Relaxed crystal structures

HgAs2 (P-3m1), relaxed in r2SCAN+D4:
{"group": "P-3m1", "cell": {"a": 3.554, "c": 7.506}, "sites": [["Hg", "1a", 0, 0, 0], ["As", "2d", "1/3", "2/3", 0.4084]]}

HgAs2 (C2/m), relaxed in r2SCAN+D4:
{"group": "C2/m", "cell": {"a": 11.4, "b": 3.588, "c": 5.121, "beta": 135.12}, "sites": [["Hg", "2a", 0, 0, 0], ["As", "4i", 0.2835, 0, 0.207]]}
